Relaxed structures: Mo(110) on InTaO4(−111) (wolframite structure)

The metal film is strained to fit the substrate, and the learned potential PET-MAD placed it. DFT then relaxed the substrate's upper half and the film's two nearest planes, with the rest of the film rigid.

The substrate's slab alone (6 In, 24 O and 6 Ta atoms), relaxed in r2SCAN+rVV10:
36
Lattice="6.9845 0 0 3.2607 6.7885 0 0 0 27.7452" pbc="T T F"
O 9.468 6.202 5.5
O 5.184 6.276 5.596
O 4.299 1.535 5.775
In 2.311 1.454 6.328
O 7.21 1.997 6.345
O 2.502 3.676 6.33
Ta 3.943 5.149 6.405
Ta 5.697 0.797 6.675
In 7.48 4.12 6.859
O 5.365 4.07 7.223
O 7.652 6.115 7.552
O 3.471 6.26 7.814
O 2.533 1.274 8.457
O 5.326 1.378 8.598
O 7.678 3.435 8.888
In 5.59 3.337 9.397
Ta 7.221 6.75 9.385
O 3.507 3.83 9.545
O 5.812 5.529 9.686
Ta 2.093 2.583 9.867
In 3.744 6.032 9.924
O 8.623 5.938 10.365
O 0.725 1.204 10.664
O 3.512 1.289 10.788
O 5.842 3.112 11.434
O 1.661 3.248 11.702
O 3.942 5.3 12.046
In 8.803 5.242 12.388
Ta 7.338 1.788 12.589
Ta 5.367 4.211 12.848
O 5.826 0.582 12.905
In 3.738 1.12 12.918
O 6.802 5.691 12.922
O 1.751 1.044 13.482
O 4.126 3.083 13.651
O 6.826 3.169 13.762

The strained film alone (28 Mo atoms), relaxed in r2SCAN+rVV10:
28
Lattice="6.9845 0 0 3.2607 6.7885 0 0 0 27.7452" pbc="T T F"
Mo 1.918 0.214 15.77
Mo 6.375 1.184 15.77
Mo 3.847 2.154 15.77
Mo 8.304 3.124 15.77
Mo 5.777 4.094 15.77
Mo 3.249 5.063 15.77
Mo 7.706 6.033 15.77
Mo 4.146 0.7 17.928
Mo 1.619 1.67 17.928
Mo 6.075 2.64 17.928
Mo 3.548 3.61 17.928
Mo 8.005 4.58 17.928
Mo 5.477 5.549 17.928
Mo 9.934 6.519 17.928
Mo 1.919 0.216 20.165
Mo 6.376 1.185 20.165
Mo 3.848 2.155 20.165
Mo 8.305 3.125 20.165
Mo 5.778 4.095 20.165
Mo 3.25 5.065 20.165
Mo 7.707 6.035 20.165
Mo 4.147 0.701 22.387
Mo 1.62 1.67 22.387
Mo 6.077 2.64 22.387
Mo 3.549 3.61 22.387
Mo 8.006 4.58 22.387
Mo 5.479 5.55 22.387
Mo 9.935 6.519 22.387
